Relaxed crystal structures

PdSi64 (P-43m), relaxed in r2SCAN:
{"group": "P-43m", "cell": {"a": 10.911}, "sites": [["Pd", "1a", 0, 0, 0], ["Si", "4e", 0.1301, 0.1301, 0.1301], ["Si", "4e", 0.2533, 0.2533, 0.2533], ["Si", "4e", 0.625, 0.625, 0.625], ["Si", "4e", 0.7499, 0.7499, 0.7499], ["Si", "6f", 0.2519, 0, 0], ["Si", "6g", 0.2501, 0.5, 0.5], ["Si", "12h", 0.2499, 0.5, 0], ["Si", "12i", 0.1253, 0.1253, 0.6248], ["Si", "12i", 0.3758, 0.3758, 0.1246]]}
